Relaxed structures: RuAl(110) on Y2O3(110) (bixbyite structure)

The metal film is strained to fit the substrate, and the learned potential PET-MAD placed it. DFT then relaxed the substrate's upper half and the film's two nearest planes, with the rest of the film rigid.

The substrate's slab alone (48 O and 32 Y atoms), relaxed in r2SCAN+rVV10:
80
Lattice="-3.0551 8.641 0 -9.1652 0 0 0 0 33.1128" pbc="T T F"
O -3.92 4.39 5.5
O -6.877 6.312 5.565
O -9.703 2.735 5.732
Y -7.374 8.434 5.7
O -5.504 1.663 5.784
Y -7.662 2.129 5.909
Y -4.6 6.423 5.876
Y -1.822 4.477 6.059
O -2.401 6.682 6.081
O -5.33 8.623 6.123
Y -4.784 3.307 7.224
O -8.303 0.817 7.447
Y -1.335 1.385 7.526
O -7.094 3.423 7.501
O -8.297 7.821 7.514
Y -7.466 5.655 7.609
O -2.595 3.245 7.749
O -9.658 5.267 7.75
O -5.146 5.54 7.792
Y -10.524 7.386 7.859
O -2.322 0.101 9.156
O -5.114 2.201 9.238
Y -7.428 2.013 9.287
O -2.597 6.333 9.424
Y -4.58 0.002 9.524
O -9.64 2.306 9.548
Y -1.542 4.313 9.504
O -7.107 6.431 9.734
Y -4.792 6.62 9.734
O -9.907 8.563 9.817
Y -1.72 1.218 11.097
O -7.105 3.055 11.22
O -9.642 5.394 11.198
O -2.582 3.374 11.29
Y -4.781 2.96 11.364
O -5.115 5.175 11.445
Y -10.891 7.281 11.364
O -3.914 0.801 11.519
O -3.914 7.835 11.528
Y -7.44 5.261 11.607
O -6.969 0.005 12.915
O -0.727 1.928 12.999
Y -10.495 4.181 12.992
Y -4.579 6.478 13.232
O -6.837 6.801 13.151
Y -7.639 2.16 13.259
O -2.325 6.163 13.315
Y -4.775 0.134 13.5
O -5.383 2.386 13.469
O -8.311 4.314 13.556
O -2.221 3.514 14.943
O -5.26 5.106 14.928
Y -10.882 7.713 14.859
O -4.059 7.788 15.019
Y -1.328 1.354 15.082
Y -7.455 5.687 15.098
O -3.526 0.939 15.195
O -8.153 1.282 15.294
Y -4.383 3.077 15.313
O -8.685 7.569 15.273
O -8.488 4.413 16.672
Y -4.425 6.326 16.72
O -11.26 6.484 16.679
O -5.619 2.007 16.926
Y -1.558 4.298 17.004
O -6.601 6.588 17.041
Y -7.604 8.6 17.081
O -1.011 2.081 17.196
Y -7.832 2.284 17.328
O -3.815 4.218 17.33
Y -7.971 5.505 18.52
O -4.061 7.398 18.615
O -8.79 7.585 18.555
O -3.488 1.202 18.741
Y -4.816 2.936 18.69
Y -10.899 7.243 18.701
O -8.295 0.809 18.864
Y -1.322 0.805 18.897
O -6.807 3.684 18.932
O -10.125 5.14 18.953

The strained film alone (24 Al and 24 Ru atoms), relaxed in r2SCAN+rVV10:
48
Lattice="-3.0551 8.641 0 -9.1652 0 0 0 0 33.1128" pbc="T T F"
Ru -5.944 0.035 21.262
Al -8.489 0.755 21.283
Ru -1.87 1.475 21.262
Al -4.416 2.195 21.283
Ru -6.962 2.915 21.262
Al -9.508 3.635 21.283
Ru -2.889 4.355 21.262
Al -5.434 5.075 21.283
Ru -7.98 5.795 21.262
Al -10.526 6.515 21.283
Ru -3.907 7.235 21.262
Al -6.453 7.955 21.283
Al -1.361 0.034 23.313
Ru -3.907 0.754 23.32
Al -6.453 1.475 23.313
Ru -8.999 2.195 23.32
Al -2.379 2.915 23.313
Ru -4.925 3.635 23.32
Al -7.471 4.355 23.313
Ru -10.017 5.075 23.32
Al -3.398 5.795 23.313
Ru -5.944 6.515 23.32
Al -8.489 7.235 23.313
Ru -11.035 7.955 23.32
Ru -5.944 0.034 25.365
Al -8.49 0.754 25.365
Ru -1.87 1.474 25.365
Al -4.416 2.195 25.365
Ru -6.962 2.915 25.365
Al -9.508 3.635 25.365
Ru -2.889 4.355 25.365
Al -5.435 5.075 25.365
Ru -7.98 5.795 25.365
Al -10.526 6.515 25.365
Ru -3.907 7.235 25.365
Al -6.453 7.955 25.365
Al -1.361 0.034 27.47
Ru -3.907 0.754 27.47
Al -6.453 1.474 27.47
Ru -8.999 2.194 27.47
Al -2.38 2.915 27.47
Ru -4.925 3.635 27.47
Al -7.471 4.355 27.47
Ru -10.017 5.075 27.47
Al -3.398 5.795 27.47
Ru -5.944 6.515 27.47
Al -8.49 7.235 27.47
Ru -11.035 7.955 27.47
